Relaxed structures from a DFT study of CH3N adsorbed on Si-terminated NbSi2(10-12)

They can include metastable forms and reference structures, such as a clean host or a free molecule. Learned potentials proposed many of the starting structures, and made any amorphous part.

A slab (CH3NNb27Si60), relaxed in rev-vdW-DF2 with the first 45 atoms held:
92
Lattice="14.3393 0 0 -4.658 10.7008 0 0 0 22.5" pbc="T T F"
Si 10.837 1.617 6
Si 6.56 2.243 6.037
Si -0.275 5.184 6
Si 9.787 5.81 6.037
Si 2.952 8.751 6
Si -1.325 9.377 6.037
Si 13.782 0.504 6.487
Si 2.67 4.071 6.487
Si 5.897 7.638 6.487
Nb 8.364 0.541 6.881
Si 4.105 1.081 6.863
Nb 11.592 4.108 6.881
Si 7.332 4.648 6.863
Nb 0.479 7.674 6.881
Si 10.559 8.215 6.863
Nb 0.284 2.986 7.313
Nb 3.511 6.553 7.313
Nb 6.738 10.12 7.313
Nb 1.702 0.082 7.744
Nb 4.929 3.648 7.744
Nb 8.156 7.215 7.744
Si 9.119 3.031 7.763
Si -1.993 6.598 7.763
Si 1.234 10.165 7.763
Si 12.238 1.901 8.138
Si 1.126 5.468 8.138
Si 4.353 9.035 8.138
Si 6.803 2.023 8.588
Si 2.526 2.649 8.626
Si 10.03 5.59 8.588
Si 5.753 6.216 8.626
Si -1.082 9.157 8.588
Si 8.981 9.783 8.626
Si 9.748 0.911 9.076
Si -1.364 4.478 9.076
Si 1.863 8.045 9.076
Nb 4.331 0.947 9.47
Si 0.071 1.487 9.451
Nb 7.558 4.514 9.47
Si 3.298 5.054 9.451
Nb 10.785 8.081 9.47
Si 6.525 8.621 9.451
Nb 10.589 3.393 9.901
Nb -0.523 6.96 9.901
Nb 2.704 10.526 9.901
Nb 12.006 0.494 10.307
Si 5.097 3.423 10.339
Nb 0.895 4.059 10.334
Si 8.312 6.991 10.321
Nb 4.122 7.623 10.308
Si -2.807 10.554 10.322
Si 8.227 2.294 10.701
Si 11.45 5.873 10.715
Si 0.341 9.435 10.707
Si 2.776 2.419 11.151
Si 12.844 3.069 11.182
Si 5.993 6.018 11.232
Si 1.736 6.623 11.181
Si 9.177 9.562 11.244
Si 4.945 10.191 11.169
Si 5.699 1.31 11.692
Si 8.927 4.888 11.71
Si -2.178 8.449 11.707
Nb 0.303 1.375 12.046
Nb 6.768 8.523 12.038
Nb 3.574 4.922 12.071
Si 10.454 1.907 12.219
Si -0.655 5.473 12.202
Si 2.572 9.039 12.219
Nb 3.358 0.183 12.405
Nb 9.805 7.336 12.403
Nb 6.537 3.79 12.471
Si 12.256 0.254 12.939
Nb 7.955 0.909 12.864
Nb 11.189 4.456 12.871
Si 4.378 7.398 12.935
Nb 0.088 8.014 12.853
Si 1.277 3.722 13.003
Si 7.459 6.208 13.229
Si -3.706 9.748 13.204
Si 3.558 2.528 13.431
Si 12.85 2.644 13.577
Si 8.902 3.313 13.611
Si 1.64 6.124 13.584
Si -2.193 6.859 13.603
Si 4.98 9.804 13.572
Si 1.045 10.421 13.611
N 4.747 3.851 13.705
C 4.799 4.351 15.104
H 5.202 5.375 15.118
H 3.791 4.368 15.557
H 5.449 3.709 15.718

A slab (CH3NNb27Si60), relaxed in rev-vdW-DF2 with the first 45 atoms held:
92
Lattice="14.3393 0 0 -4.658 10.7008 0 0 0 22.5" pbc="T T F"
Si 10.837 1.617 6
Si 6.56 2.243 6.037
Si -0.275 5.184 6
Si 9.787 5.81 6.037
Si 2.952 8.751 6
Si -1.325 9.377 6.037
Si 13.782 0.504 6.487
Si 2.67 4.071 6.487
Si 5.897 7.638 6.487
Nb 8.364 0.541 6.881
Si 4.105 1.081 6.863
Nb 11.592 4.108 6.881
Si 7.332 4.648 6.863
Nb 0.479 7.674 6.881
Si 10.559 8.215 6.863
Nb 0.284 2.986 7.313
Nb 3.511 6.553 7.313
Nb 6.738 10.12 7.313
Nb 1.702 0.082 7.744
Nb 4.929 3.648 7.744
Nb 8.156 7.215 7.744
Si 9.119 3.031 7.763
Si -1.993 6.598 7.763
Si 1.234 10.165 7.763
Si 12.238 1.901 8.138
Si 1.126 5.468 8.138
Si 4.353 9.035 8.138
Si 6.803 2.023 8.588
Si 2.526 2.649 8.626
Si 10.03 5.59 8.588
Si 5.753 6.216 8.626
Si -1.082 9.157 8.588
Si 8.981 9.783 8.626
Si 9.748 0.911 9.076
Si -1.364 4.478 9.076
Si 1.863 8.045 9.076
Nb 4.331 0.947 9.47
Si 0.071 1.487 9.451
Nb 7.558 4.514 9.47
Si 3.298 5.054 9.451
Nb 10.785 8.081 9.47
Si 6.525 8.621 9.451
Nb 10.589 3.393 9.901
Nb -0.523 6.96 9.901
Nb 2.704 10.526 9.901
Nb 12.001 0.48 10.314
Si 5.09 3.428 10.319
Nb 0.897 4.069 10.312
Si 8.303 7.001 10.331
Nb 4.12 7.632 10.31
Si -2.803 10.556 10.32
Si 8.212 2.299 10.703
Si 11.453 5.862 10.708
Si 0.336 9.433 10.709
Si 2.729 2.433 11.247
Si 12.837 3.055 11.163
Si 1.725 6.633 11.165
Si 9.198 9.556 11.245
Si 4.934 10.189 11.196
Si 5.948 6.015 11.267
Si 5.697 1.328 11.708
Si 8.922 4.898 11.707
Si -2.18 8.457 11.707
Nb 3.531 4.953 12.046
Nb 6.752 8.529 12.026
Nb 0.316 1.379 12.051
Si 10.391 1.955 12.189
Si -0.646 5.495 12.214
Si 2.527 9.037 12.179
Nb 3.357 0.199 12.407
Nb 6.582 3.773 12.406
Nb 9.83 7.323 12.412
Si 12.308 0.567 12.91
Nb 7.951 0.907 12.866
Si 1.177 3.902 12.935
Nb 11.187 4.474 12.872
Nb 0.071 8.033 12.868
Si 4.356 7.494 12.963
Si 4.192 2.637 13.21
Si 7.428 6.202 13.219
Si -3.659 9.763 13.216
Si -1.178 3.008 13.592
Si 8.906 3.332 13.639
Si 1.867 6.37 13.586
Si -2.197 6.875 13.62
Si 1.032 10.437 13.62
Si 5.014 9.852 13.65
N 6.863 9.946 13.848
H 8.464 9.348 15.117
C 7.39 9.58 15.189
H 6.873 8.682 15.559
H 7.239 10.404 15.904
